Relaxed point defects in Sb2SiTe4 (R-3m)

Each is one defect in a periodic cell, named by the atoms that it adds and removes. Nearby atoms may have rearranged, and its site needn't be the most stable one. Unless it was free, the lattice is the bulk crystal's, which may come from another functional.

One Te vacancy (Sb18Si9Te35), relaxed in r2SCAN+rVV10:
62
Lattice="6.3298 10.9635 0 -12.6595 0 0 -21.0992 -9.7453 13.7572" pbc="T T T"
Si -8.472 0.061 0
Si -10.541 3.631 0.009
Si -6.381 3.684 0.007
Si -8.415 7.314 0.009
Si -4.289 7.306 0
Si -0.183 7.414 0.041
Te -10.501 1.192 1.58
Te -6.3 1.199 1.586
Te -2.094 1.209 1.556
Te -8.403 4.851 1.597
Te -4.189 4.856 1.586
Te -6.283 8.498 1.58
Te -2.122 8.534 1.619
Te 0.026 4.813 1.655
Te 2.175 8.535 1.655
Sb -14.775 -1.209 3.56
Sb -6.401 -1.204 3.627
Sb -12.67 2.436 3.56
Sb -2.157 6.146 3.627
Sb -8.459 2.432 3.667
Sb -4.215 2.434 3.657
Sb -10.566 6.1 3.652
Sb -6.336 6.11 3.667
Sb -10.853 -1.043 3.801
Te -14.739 -3.633 5.34
Te -10.561 -3.569 5.34
Te -16.827 -0.044 5.317
Te -8.519 -0.033 5.34
Te -14.706 3.631 5.317
Te -10.553 3.617 5.34
Te -18.979 -3.661 5.353
Te -6.286 3.629 5.379
Te -21.058 -2.46 8.422
Te -16.847 -2.453 8.397
Te -12.621 -2.424 8.362
Te -18.945 1.185 8.384
Te -14.694 1.175 8.364
Te -10.541 1.179 8.362
Te -16.829 4.851 8.384
Te -12.629 4.853 8.397
Te -8.417 4.86 8.367
Sb -25.329 -4.865 10.045
Sb -21.111 2.441 10.045
Sb -23.219 -1.213 10.111
Sb -14.765 -1.205 10.106
Sb -16.877 2.435 10.105
Sb -12.669 2.426 10.106
Sb -21.096 -4.876 10.151
Sb -16.936 -4.84 10.151
Sb -18.985 -1.219 10.151
Te -25.282 -7.331 12.124
Te -29.489 -7.333 12.155
Te -21.058 -7.327 12.157
Te -27.383 -3.686 12.155
Te -23.175 -3.665 12.165
Te -18.946 -3.68 12.179
Te -25.279 -0.023 12.158
Te -21.073 -0.024 12.165
Te -16.843 -0.026 12.157
Si -25.353 -9.688 13.736
Si -23.275 -6.09 13.736
Si -14.783 1.226 13.744

One interstitial H atom (HSb14Si7Te28, charge +1), loosely relaxed in r2SCAN+rVV10:
50
Lattice="-10.5496 3.6545 0 -2.1099 10.9635 0 0 -4.8727 -13.7572" pbc="T T T"
Si -6.259 6.04 -13.746
Si -2.232 6.073 -13.666
Si -8.532 2.376 -13.647
H -11.023 5.771 -13.516
Te -8.398 7.35 -12.154
Te -8.497 -0.045 -12.128
Te -4.263 -0.009 -12.145
Te -10.608 3.488 -12.07
Te -6.406 3.626 -12.14
Te -2.26 3.671 -12.06
Te -4.287 7.274 -12.133
Sb -10.585 1.216 -10.103
Sb -6.383 1.19 -10.079
Sb -2.183 1.232 -10.081
Sb -8.523 4.832 -10.052
Sb -4.26 4.845 -10.11
Sb -10.688 8.493 -10.024
Sb -6.356 8.547 -9.885
Te -2.108 -1.229 -8.262
Te -8.472 2.428 -8.322
Te -4.257 2.394 -8.33
Te -10.625 6.041 -8.288
Te -2.167 6.017 -8.292
Te -6.416 6.075 -8.292
Te -8.5 9.74 -8.27
Te -4.273 -0.029 -5.483
Te -10.618 3.609 -5.462
Te -6.394 3.618 -5.518
Te -8.548 7.307 -5.523
Te -4.273 7.259 -5.486
Te -2.199 3.583 -5.423
Te -10.637 10.911 -5.442
Sb -8.417 4.916 -3.875
Sb -6.301 1.23 -3.768
Sb -6.249 8.504 -3.799
Sb -2.109 8.448 -3.702
Sb -10.623 8.467 -3.691
Sb -2.092 1.174 -3.644
Sb -4.204 4.838 -3.59
Te -2.232 6.019 -1.675
Te -4.246 2.413 -1.628
Te -8.469 2.463 -1.628
Te -10.604 6.054 -1.595
Te -6.396 6.08 -1.624
Te -8.443 9.727 -1.626
Te -4.277 9.703 -1.607
Si -9.846 11.381 -0.304
Si -2.098 3.602 -0.047
Si -6.265 3.76 -0.021
Si -4.311 7.247 0

One interstitial H atom (HSb14Si7Te28, charge -1), loosely relaxed in r2SCAN+rVV10:
50
Lattice="-10.5496 3.6545 0 -2.1099 10.9635 0 0 -4.8727 -13.7572" pbc="T T T"
Si -2.093 -1.196 -13.731
Si -8.442 2.419 -13.745
Si -4.231 2.362 -13.699
Si -2.208 6.131 -13.716
Te -8.442 7.328 -12.411
Te -8.419 -0.022 -12.155
Te -4.218 -0.018 -12.165
Te -10.513 3.681 -12.155
Te -6.323 3.665 -12.15
Te -4.243 7.32 -12.181
Te -2.068 3.665 -12.145
Sb -2.169 1.169 -10.092
Sb -10.659 1.259 -10.118
Sb -6.379 1.257 -10.125
Sb -4.219 4.861 -10.097
Sb -10.579 8.563 -9.974
Sb -8.47 4.931 -9.943
Sb -6.739 8.257 -9.741
H -8.247 7.289 -9.59
Te -4.17 2.445 -8.354
Te -8.45 2.456 -8.36
Te -2.069 -1.197 -8.32
Te -10.583 6.058 -8.255
Te -2.068 6.126 -8.321
Te -6.154 5.886 -8.085
Te -8.466 9.931 -8.145
Te -8.443 7.318 -5.495
Te -4.203 7.333 -5.473
Te -4.197 0.023 -5.441
Te -10.533 3.646 -5.434
Te -6.34 3.62 -5.433
Te -2.124 3.657 -5.449
Te -10.583 10.977 -5.419
Sb -6.314 1.21 -3.665
Sb -8.402 4.884 -3.693
Sb -4.167 4.883 -3.679
Sb -10.538 8.508 -3.69
Sb -6.282 8.515 -3.695
Sb -2.068 1.174 -3.641
Sb -2.096 8.539 -3.648
Te -4.189 2.449 -1.653
Te -8.434 2.452 -1.665
Te -8.427 9.723 -1.652
Te -10.535 6.11 -1.612
Te -6.314 6.118 -1.648
Te -2.103 6.076 -1.633
Te -4.193 9.758 -1.647
Si -6.351 3.61 -0.076
Si -10.494 11.022 -0.081
Si -6.401 11.014 -0.058

One interstitial H atom (HSb14Si7Te28, atomic moments summing to 0.6 μB), relaxed in r2SCAN+rVV10:
50
Lattice="-10.5496 3.6545 0 -2.1099 10.9635 0 0 -4.8727 -13.7572" pbc="T T T"
Si -4.305 2.508 -13.754
Si -2.131 -1.156 -13.726
Si -8.498 2.484 -13.746
Te -8.468 7.575 -12.324
Te -8.466 0.016 -12.158
Te -4.258 0.052 -12.155
Te -4.237 7.333 -12.151
Te -10.555 3.675 -12.109
Te -6.397 3.697 -12.15
Te -2.151 3.661 -12.145
H -8.5 6.081 -10.985
Sb -2.184 1.245 -10.078
Sb -4.313 4.88 -10.109
Sb -10.631 8.534 -10.111
Sb -6.391 8.577 -10.131
Sb -10.609 1.184 -10.019
Sb -6.432 1.221 -10.007
Sb -8.508 4.685 -9.834
Te -2.136 -1.222 -8.315
Te -4.239 2.463 -8.311
Te -2.167 6.023 -8.314
Te -10.562 6.076 -8.284
Te -6.366 6.091 -8.334
Te -8.425 9.729 -8.343
Te -8.478 2.087 -8.043
Te -4.272 0.051 -5.465
Te -10.604 3.673 -5.46
Te -6.387 3.664 -5.463
Te -4.277 7.331 -5.451
Te -2.157 3.679 -5.434
Te -8.503 7.336 -5.445
Te -10.609 10.909 -5.409
Sb -6.326 1.247 -3.681
Sb -2.121 1.234 -3.679
Sb -8.451 4.904 -3.711
Sb -4.229 4.894 -3.685
Sb -2.122 8.544 -3.677
Sb -6.339 8.557 -3.699
Sb -10.568 8.54 -3.634
Te -6.366 6.178 -1.66
Te -8.483 2.469 -1.629
Te -4.247 2.491 -1.631
Te -10.581 6.09 -1.588
Te -2.152 6.122 -1.61
Te -8.483 9.775 -1.598
Te -4.258 9.783 -1.622
Si -6.38 3.768 -0.082
Si -0.037 0.045 -0.006
Si -10.59 10.991 -0.033
Si -6.37 11.021 0.001

One interstitial Ag atom (AgSb14Si7Te28, charge +3), loosely relaxed in r2SCAN+rVV10:
50
Lattice="-10.5496 3.6545 0 -2.1099 10.9635 0 0 -4.8727 -13.7572" pbc="T T T"
Si -4.222 2.47 -13.752
Si -8.438 2.454 -13.735
Si -2.105 6.074 -13.743
Ag -4.312 -2.407 -12.806
Te -10.559 3.643 -12.183
Te -6.284 3.671 -12.162
Te -8.445 0.032 -12.131
Te -2.134 3.666 -12.132
Te -8.747 7.153 -12.115
Te -4.048 7.205 -12.064
Te -4.268 0.265 -12.037
Sb -2.176 1.241 -9.997
Sb -6.379 1.254 -9.988
Sb -8.486 4.879 -9.983
Sb -4.228 4.903 -10.032
Sb -10.595 8.522 -10.025
Sb -10.573 1.24 -9.941
Sb -6.335 8.531 -9.698
Te -4.207 2.439 -8.261
Te -10.533 6.106 -8.272
Te -2.059 -1.176 -8.154
Te -8.439 2.449 -8.191
Te -6.322 6.054 -8.169
Te -2.104 6.126 -8.23
Te -8.46 9.779 -8.206
Te -4.248 7.325 -5.557
Te -4.24 -0.02 -5.487
Te -10.524 3.65 -5.55
Te -6.332 3.613 -5.531
Te -2.127 3.614 -5.491
Te -8.448 7.305 -5.524
Te -10.57 10.91 -5.475
Sb -8.38 4.843 -3.853
Sb -2.066 8.512 -3.852
Sb -2.077 1.204 -3.754
Sb -4.183 4.832 -3.764
Sb -6.29 8.512 -3.812
Sb -6.293 1.211 -3.696
Sb -10.508 8.49 -3.726
Te -4.183 2.418 -1.905
Te -2.126 6.072 -1.663
Te -8.425 2.42 -1.629
Te -10.483 6.074 -1.595
Te -6.275 6.137 -1.591
Te -4.18 9.729 -1.603
Te -8.489 9.776 -1.609
Si -1.88 3.707 -0.12
Si -6.562 3.829 -0.074
Si -6.258 10.765 -0.143
Si -10.601 10.899 -0.033

One interstitial Ag atom (AgSb14Si7Te28, charge -1), loosely relaxed in r2SCAN+rVV10:
50
Lattice="-10.5496 3.6545 0 -2.1099 10.9635 0 0 -4.8727 -13.7572" pbc="T T T"
Si -10.489 -1.21 -13.74
Si -2.023 -1.155 -13.738
Si -4.278 2.48 -13.733
Te -8.456 -0.031 -12.164
Te -4.225 -0.031 -12.158
Te -2.018 3.578 -12.203
Te -10.482 3.657 -12.187
Te -6.31 3.679 -12.159
Te -8.427 7.297 -12.188
Te -4.213 7.353 -12.155
Sb -4.092 4.837 -10.343
Sb -2.139 1.174 -10.164
Sb -6.323 1.298 -10.222
Sb -6.291 8.534 -10.155
Sb -10.543 1.272 -10.09
Sb -8.32 4.893 -9.963
Sb -10.645 8.578 -10.028
Te -4.221 2.418 -8.467
Te -6.042 5.959 -8.397
Te -2.125 6.163 -8.366
Te -2.115 -1.233 -8.336
Te -8.381 2.473 -8.327
Te -8.497 9.895 -8.313
Te -11.05 6.19 -8.1
Ag -8.495 7.102 -8.018
Te -10.544 3.66 -5.514
Te -4.263 -0.014 -5.423
Te -6.326 3.643 -5.416
Te -4.206 7.301 -5.42
Te -10.587 10.932 -5.427
Te -2.21 3.686 -5.345
Te -8.438 7.279 -5.247
Sb -6.299 1.205 -3.68
Sb -2.104 1.192 -3.696
Sb -2.113 8.537 -3.711
Sb -8.416 4.797 -3.641
Sb -4.231 4.89 -3.568
Sb -10.614 8.57 -3.583
Sb -6.263 8.527 -3.54
Te -8.447 2.405 -1.577
Te -4.206 2.43 -1.632
Te -10.569 6.087 -1.587
Te -6.353 6.091 -1.583
Te -2.107 6.113 -1.614
Te -8.405 9.733 -1.602
Te -4.209 9.744 -1.589
Si -8.485 7.288 -0.054
Si -6.333 3.578 -0.005
Si -10.498 10.936 -0.006
Si -6.362 11.029 -0.02

One interstitial Ag atom (AgSb32Si16Te64, charge +1), relaxed in r2SCAN+rVV10:
113
Lattice="8.4397 -4.8727 -13.7572 0 9.7453 -13.7572 8.4397 4.8727 13.7572" pbc="T T T"
Te 8.431 4.875 -22.059
Te 8.445 2.433 -19.218
Te 6.333 6.088 -19.216
Te 10.5 6.061 -19.141
Sb 8.457 -0.009 -17.458
Sb 4.24 7.295 -17.457
Sb 6.347 3.642 -17.448
Sb 10.57 3.601 -17.412
Sb 8.421 7.317 -17.411
Sb 12.683 7.299 -17.292
Te 8.45 -2.431 -15.37
Te 6.33 1.218 -15.379
Te 10.55 1.205 -15.37
Te 4.219 4.872 -15.381
Te 8.435 4.869 -15.375
Te 12.659 4.867 -15.371
Te 2.119 8.534 -15.371
Te 6.319 8.533 -15.372
Te 10.545 8.528 -15.369
Te 14.773 8.529 -15.371
Si 6.324 -1.209 -13.757
Si 4.22 2.436 -13.757
Si 8.429 2.438 -13.757
Si 2.115 6.081 -13.757
Si 6.324 6.081 -13.757
Si 4.22 9.74 -13.767
Si 10.544 6.089 -13.748
Te 8.435 0.003 -12.139
Te 6.33 3.654 -12.133
Te 10.551 3.666 -12.142
Te 4.219 7.305 -12.139
Te 8.448 7.304 -12.14
Te 12.66 7.308 -12.134
Sb 8.381 -2.443 -10.104
Sb 6.304 1.232 -10.066
Sb 10.524 1.27 -10.105
Sb 4.198 4.878 -10.068
Sb 8.415 4.881 -10.057
Sb 12.637 4.889 -10.061
Sb 2.05 8.515 -10.104
Sb 6.341 8.512 -10.103
Sb 10.535 8.532 -10.057
Sb 14.743 8.536 -10.061
Te 10.491 -1.185 -8.373
Te 4.212 9.683 -8.371
Te 6.323 -1.216 -8.296
Te 4.212 2.44 -8.289
Te 8.433 2.439 -8.296
Te 12.653 2.441 -8.304
Te 2.103 6.093 -8.297
Te 6.323 6.092 -8.298
Te 10.545 6.093 -8.282
Te 14.761 6.095 -8.286
Te 8.434 9.747 -8.305
Te 12.655 9.747 -8.283
Te 4.223 -0.001 -5.475
Te 8.444 -0.002 -5.451
Te 2.117 3.65 -5.472
Te 6.333 3.652 -5.475
Te 10.555 3.652 -5.459
Te 14.774 3.652 -5.461
Te 4.226 7.304 -5.453
Te 8.445 7.305 -5.461
Te 12.667 7.305 -5.468
Te 10.555 10.961 -5.461
Te 12.664 0.061 -5.383
Te 6.387 10.93 -5.383
Sb 2.135 1.209 -3.696
Sb 6.343 1.212 -3.7
Sb 10.536 1.234 -3.652
Sb 14.828 1.231 -3.653
Sb 4.241 4.856 -3.696
Sb 8.463 4.864 -3.7
Sb 12.68 4.867 -3.689
Sb 6.355 8.475 -3.651
Sb 10.574 8.514 -3.691
Sb 8.497 12.188 -3.652
Te 4.219 2.437 -1.623
Te 8.43 2.441 -1.616
Te 12.66 2.44 -1.618
Te 6.328 6.079 -1.615
Te 10.549 6.091 -1.624
Te 8.444 9.742 -1.618
Si -0.001 0 0
Si 8.439 0 0
Si 12.658 0.005 0.01
Si 2.108 3.657 -0.009
Si 6.334 3.656 -0.009
Si 10.554 3.664 0
Si 4.219 7.309 0
Si 8.45 7.307 0
Si 6.331 10.961 0.009
Te 2.106 1.216 1.614
Te 6.333 1.217 1.612
Te 10.559 1.212 1.615
Te 14.76 1.211 1.614
Te 4.22 4.878 1.614
Te 8.443 4.876 1.618
Te 12.659 4.873 1.624
Te 6.329 8.54 1.613
Te 10.549 8.527 1.622
Te 8.429 12.176 1.613
Sb 4.194 2.446 3.535
Sb 8.457 2.428 3.654
Sb 12.638 2.45 3.699
Sb 6.308 6.144 3.655
Sb 10.531 6.103 3.69
Sb 8.422 9.754 3.701
Te 6.379 3.684 5.384
Te 10.545 3.657 5.459
Te 8.434 7.312 5.461
Ag 4.221 2.437 6.877
Te 8.446 4.87 8.303

One interstitial Cu atom (CuSb14Si7Te28, charge -1), relaxed in r2SCAN+rVV10:
50
Lattice="-10.5496 3.6545 0 -2.1099 10.9635 0 0 -4.8727 -13.7572" pbc="T T T"
Te -8.444 0.017 -12.174
Te -4.205 0.018 -12.156
Te -10.536 3.625 -12.177
Te -6.292 3.632 -12.154
Te -2.091 3.627 -12.178
Te -4.181 7.296 -12.172
Te -8.455 7.307 -12.114
Sb -6.306 1.224 -10.167
Sb -8.372 4.766 -10.16
Sb -4.205 4.862 -10.182
Sb -6.206 8.59 -10.22
Sb -2.097 1.253 -10.125
Sb -10.697 8.641 -10.053
Sb -10.563 1.257 -9.988
Cu -8.436 7.356 -9.212
Te -4.203 2.423 -8.376
Te -2.087 -1.157 -8.304
Te -8.411 2.42 -8.296
Te -6.287 6.026 -8.325
Te -8.454 9.789 -8.256
Te -2.219 6.149 -8.243
Te -10.615 6.181 -8.239
Te -10.539 3.628 -5.47
Te -10.567 10.938 -5.463
Te -4.248 -0.005 -5.407
Te -6.345 3.632 -5.404
Te -2.131 3.65 -5.447
Te -8.438 7.271 -5.41
Te -4.251 7.306 -5.432
Sb -2.127 1.192 -3.686
Sb -8.421 4.834 -3.654
Sb -10.542 8.506 -3.715
Sb -2.118 8.507 -3.749
Sb -6.324 1.201 -3.621
Sb -4.221 4.855 -3.638
Sb -6.352 8.512 -3.595
Te -8.441 2.425 -1.589
Te -4.21 2.428 -1.624
Te -10.565 6.092 -1.601
Te -6.32 6.074 -1.618
Te -2.105 6.091 -1.599
Te -8.441 9.739 -1.604
Te -4.21 9.754 -1.61
Si -6.377 3.645 -0.015
Si -10.543 3.683 -0.026
Si -2.079 3.672 -0.009
Si -8.459 7.288 -0.046
Si -4.192 7.309 -0.006
Si -10.557 10.932 -0.001
Si -6.304 10.967 -0.014

One interstitial Cu atom (CuSb32Si16Te64, charge +1), relaxed in r2SCAN+rVV10:
113
Lattice="8.4397 -4.8727 -13.7572 0 9.7453 -13.7572 8.4397 4.8727 13.7572" pbc="T T T"
Te 8.428 4.875 -22.066
Te 8.44 2.435 -19.219
Te 6.335 6.081 -19.222
Te 10.549 6.085 -19.218
Sb 6.343 3.643 -17.452
Sb 8.442 -0.007 -17.444
Sb 10.553 3.647 -17.444
Sb 4.233 7.281 -17.445
Sb 8.453 7.283 -17.443
Sb 12.664 7.287 -17.426
Te 8.434 -2.448 -15.398
Te 6.325 1.212 -15.393
Te 10.542 1.218 -15.388
Te 4.211 4.872 -15.394
Te 8.438 4.873 -15.393
Te 12.661 4.874 -15.397
Te 2.096 8.528 -15.4
Te 6.327 8.523 -15.385
Te 10.55 8.53 -15.394
Te 14.764 8.524 -15.378
Si 8.441 2.435 -13.758
Si 6.329 6.094 -13.756
Si 10.551 6.093 -13.769
Si 10.52 -1.185 -13.729
Si 12.616 2.442 -13.733
Si 4.233 9.712 -13.721
Si 8.427 9.699 -13.729
Te 8.432 0.004 -12.139
Te 6.331 3.653 -12.135
Te 10.542 3.657 -12.138
Te 4.219 7.303 -12.141
Te 8.44 7.298 -12.136
Te 12.654 7.305 -12.135
Sb 8.416 -2.437 -10.084
Sb 12.646 4.889 -10.084
Sb 2.082 8.541 -10.078
Sb 10.539 8.539 -10.08
Sb 14.747 8.536 -10.086
Sb 6.311 1.239 -10.036
Sb 10.514 1.238 -9.992
Sb 4.209 4.875 -10.025
Sb 8.411 4.875 -10.039
Sb 6.31 8.523 -9.993
Te 6.319 -1.226 -8.311
Te 10.522 -1.226 -8.262
Te 12.651 2.459 -8.261
Te 2.089 6.097 -8.306
Te 10.548 6.097 -8.311
Te 14.757 6.091 -8.309
Te 4.193 9.74 -8.254
Te 8.446 9.735 -8.255
Te 12.651 9.744 -8.305
Te 8.413 2.444 -8.245
Te 4.226 2.452 -8.247
Te 6.313 6.072 -8.248
Te 4.224 -0.028 -5.516
Te 8.445 -0.028 -5.515
Te 12.686 -0.02 -5.489
Te 6.332 3.648 -5.511
Te 2.09 3.657 -5.52
Te 10.572 3.662 -5.512
Te 14.773 3.655 -5.458
Te 4.203 7.321 -5.521
Te 8.463 7.312 -5.514
Te 12.667 7.307 -5.464
Te 6.33 10.982 -5.494
Te 10.556 10.957 -5.459
Sb 2.079 1.175 -3.809
Sb 6.34 1.173 -3.778
Sb 10.6 1.184 -3.802
Sb 4.205 4.875 -3.786
Sb 8.476 4.876 -3.776
Sb 6.347 8.561 -3.808
Sb 14.784 1.221 -3.661
Sb 12.685 4.869 -3.685
Sb 10.577 8.522 -3.685
Sb 8.468 12.161 -3.655
Te 4.207 2.43 -1.712
Te 8.453 2.42 -1.716
Te 6.324 6.097 -1.712
Te 12.651 2.425 -1.637
Te 10.546 6.087 -1.627
Te 8.426 9.746 -1.641
Si 6.339 3.642 -0.713
Si 12.647 0.004 -0.012
Si 14.766 3.648 -0.011
Si 10.58 3.684 0.032
Si 8.472 7.313 0.035
Si 12.654 7.305 0.001
Si 6.324 10.955 -0.013
Si 10.546 10.964 -0.005
Cu 6.31 3.666 1.519
Te 2.121 1.225 1.619
Te 10.541 1.222 1.621
Te 14.77 1.223 1.623
Te 12.668 4.874 1.62
Te 6.329 8.514 1.619
Te 10.554 8.53 1.617
Te 8.444 12.179 1.623
Te 6.33 1.092 1.694
Te 4.1 4.942 1.683
Te 8.552 4.936 1.695
Sb 12.639 2.434 3.679
Sb 8.411 9.759 3.678
Sb 4.184 2.44 3.751
Sb 8.437 2.436 3.755
Sb 6.311 6.121 3.75
Sb 10.54 6.108 3.761
Te 10.553 3.647 5.502
Te 6.32 3.658 5.516
Te 8.427 7.329 5.504
Te 8.42 4.861 8.265
Si 8.441 4.874 13.743

One interstitial N atom (NSb14Si7Te28, charge -3), loosely relaxed in r2SCAN+rVV10:
50
Lattice="-10.5496 3.6545 0 -2.1099 10.9635 0 0 -4.8727 -13.7572" pbc="T T T"
Si -5.745 -1.511 -13.471
Si -2.779 -1.544 -13.455
Si -6.364 6.801 -13.423
N -4.276 -2.417 -12.959
Te -2.1 3.668 -12.187
Te -8.416 -0.037 -12.088
Te -4.267 0.41 -12.093
Te -10.594 3.564 -12.079
Te -6.347 3.677 -12.13
Te -8.728 7.059 -11.955
Te -3.938 7.111 -12.039
Sb -6.413 8.505 -10.255
Sb -10.492 1.179 -10.074
Sb -8.612 4.755 -10.064
Sb -2.093 1.208 -9.994
Sb -6.415 1.29 -10.014
Sb -4.292 4.823 -10.032
Sb -10.626 8.565 -10.041
Te -2.142 -1.243 -8.383
Te -6.324 6.141 -8.384
Te -8.384 9.699 -8.356
Te -2.123 6.057 -8.254
Te -4.207 2.425 -8.241
Te -10.513 6.057 -8.235
Te -8.444 2.355 -8.138
Te -4.211 -0.005 -5.554
Te -6.373 3.68 -5.578
Te -10.478 3.634 -5.497
Te -2.081 3.687 -5.528
Te -4.233 7.448 -5.503
Te -10.584 10.87 -5.475
Te -8.434 7.289 -5.382
Sb -6.309 1.215 -3.897
Sb -4.197 4.913 -3.894
Sb -2.034 1.225 -3.833
Sb -6.26 8.528 -3.651
Sb -8.461 4.877 -3.641
Sb -2.069 8.528 -3.523
Sb -10.476 8.56 -3.547
Te -4.174 2.519 -2.106
Te -2.153 6.119 -1.658
Te -6.286 6.184 -1.667
Te -4.146 9.838 -1.685
Te -8.362 2.34 -1.614
Te -10.457 6.044 -1.636
Te -8.462 9.744 -1.625
Si -8.403 7.276 -0.091
Si -10.679 10.883 -0.067
Si -4.314 7.522 -0.02
Si -12.489 14.539 -0.027

One interstitial N atom (NSb14Si7Te28, charge -1), loosely relaxed in r2SCAN+rVV10:
50
Lattice="-10.5496 3.6545 0 -2.1099 10.9635 0 0 -4.8727 -13.7572" pbc="T T T"
Si -8.436 2.438 -13.753
Si -12.636 9.649 -13.755
Si -6.415 -1.118 -13.737
Si -4.272 2.472 -13.725
N -2.933 -3.091 -13.212
Te -8.446 0.021 -12.152
Te -2.095 3.629 -12.173
Te -4.266 0.03 -12.144
Te -10.611 3.638 -12.093
Te -6.344 3.642 -12.092
Te -8.467 7.351 -12.14
Te -3.888 6.911 -11.829
Sb -6.365 1.261 -10.178
Sb -8.555 4.855 -10.189
Sb -2.14 1.196 -10.062
Sb -10.571 8.524 -10.078
Sb -6.398 8.473 -10.038
Sb -10.509 1.297 -9.947
Sb -4.32 4.655 -9.741
Te -2.082 -1.176 -8.295
Te -8.38 2.495 -8.282
Te -10.54 6.107 -8.337
Te -8.377 9.672 -8.326
Te -6.354 6.081 -8.241
Te -2.064 6.06 -8.221
Te -4.264 2.278 -8.142
Te -6.413 3.712 -5.479
Te -2.148 3.688 -5.48
Te -4.248 7.436 -5.525
Te -10.646 10.935 -5.464
Te -4.275 -0.025 -5.42
Te -10.578 3.73 -5.441
Te -8.498 7.342 -5.396
Sb -4.218 5.007 -3.873
Sb -6.449 1.206 -3.777
Sb -2.116 1.279 -3.717
Sb -8.491 4.922 -3.664
Sb -6.361 8.564 -3.658
Sb -2.154 8.549 -3.619
Sb -10.533 8.563 -3.532
Te -4.411 2.629 -1.896
Te -2.145 6.191 -1.668
Te -8.465 9.75 -1.661
Te -8.427 2.429 -1.635
Te -10.592 6.078 -1.58
Te -6.372 6.132 -1.588
Te -4.218 9.805 -1.591
Si -2.461 3.356 -0.095
Si -10.635 10.995 -0.051
Si -6.172 11.556 -0.106

One interstitial N atom (NSb14Si7Te28, charge -2, atomic moments summing to 0.5 μB), loosely relaxed in r2SCAN+rVV10:
50
Lattice="-10.5496 3.6545 0 -2.1099 10.9635 0 0 -4.8727 -13.7572" pbc="T T T"
Si -6.431 -1.115 -13.745
Si -8.415 2.452 -13.724
Si -4.274 2.485 -13.714
Si -2.127 6.031 -13.66
N -2.922 -3.049 -13.343
Te -4.253 0.024 -12.151
Te -2.106 3.618 -12.151
Te -8.453 0.013 -12.14
Te -10.612 3.6 -12.097
Te -6.328 3.619 -12.08
Te -8.462 7.339 -12.135
Te -4.012 6.989 -11.709
Sb -8.531 4.828 -10.19
Sb -6.31 1.238 -10.101
Sb -2.141 1.165 -10.063
Sb -6.327 8.452 -10.115
Sb -10.514 8.51 -10.044
Sb -10.492 1.195 -9.905
Sb -4.2 4.727 -9.796
Te -2.073 -1.217 -8.3
Te -8.364 2.49 -8.264
Te -10.523 6.079 -8.341
Te -6.312 6.085 -8.304
Te -8.404 9.666 -8.303
Te -4.233 2.235 -8.127
Te -2.009 6.022 -8.131
Te -6.439 3.723 -5.526
Te -2.162 3.673 -5.474
Te -4.278 7.451 -5.526
Te -10.682 10.943 -5.48
Te -4.298 -0.012 -5.441
Te -10.593 3.727 -5.44
Te -8.502 7.352 -5.395
Sb -4.254 4.998 -3.891
Sb -6.463 1.25 -3.8
Sb -2.125 1.28 -3.708
Sb -8.508 4.933 -3.652
Sb -2.163 8.548 -3.614
Sb -6.373 8.596 -3.65
Sb -10.532 8.578 -3.537
Te -4.453 2.637 -1.956
Te -2.153 6.198 -1.684
Te -8.488 9.769 -1.651
Te -8.467 2.45 -1.609
Te -10.585 6.086 -1.596
Te -6.372 6.137 -1.59
Te -4.239 9.791 -1.582
Si -2.447 3.388 -0.168
Si -6.153 11.578 -0.157
Si -10.649 10.976 -0.042

One interstitial B atom (BSb14Si7Te28, charge +3), loosely relaxed in r2SCAN+rVV10:
50
Lattice="-10.5496 3.6545 0 -2.1099 10.9635 0 0 -4.8727 -13.7572" pbc="T T T"
Te -8.436 0.017 -12.171
Te -10.536 3.634 -12.164
Te -8.457 7.315 -12.162
Te -4.216 7.309 -12.151
Te -4.21 -0.018 -12.142
Te -6.318 3.65 -12.112
Te -2.112 3.68 -12.095
Sb -2.235 1.138 -10.215
Sb -6.342 1.394 -10.225
Sb -4.072 4.834 -10.238
Sb -8.495 4.887 -10.13
Sb -6.321 8.523 -10.144
Sb -10.571 8.602 -10.11
Sb -10.567 1.231 -10.002
Te -4.189 2.419 -8.399
Te -8.403 2.464 -8.361
Te -2.096 -1.189 -8.344
Te -2.082 6.101 -8.32
Te -10.372 6.221 -8.237
Te -6.526 6.196 -8.219
Te -8.383 9.529 -8.193
B -8.425 7.317 -7.532
Te -2.16 3.66 -5.468
Te -4.25 7.318 -5.501
Te -10.59 10.942 -5.452
Te -4.229 -0.016 -5.435
Te -10.564 3.648 -5.432
Te -6.353 3.591 -5.446
Te -8.469 7.268 -5.272
Sb -6.292 1.166 -3.694
Sb -2.093 1.235 -3.715
Sb -4.215 4.885 -3.748
Sb -2.108 8.516 -3.717
Sb -10.655 8.598 -3.673
Sb -6.173 8.558 -3.657
Sb -8.405 4.676 -3.629
Te -8.469 2.409 -1.591
Te -4.24 2.461 -1.608
Te -10.531 6.07 -1.598
Te -6.326 6.084 -1.566
Te -2.135 6.065 -1.611
Te -8.431 9.737 -1.592
Te -4.24 9.765 -1.592
Si -2.09 3.639 -0.068
Si -6.333 11.107 -0.064
Si -10.505 3.726 -0.004
Si -6.404 3.656 -0.036
Si -8.469 7.262 -0.043
Si -4.293 7.328 -0.047
Si -10.405 10.821 0
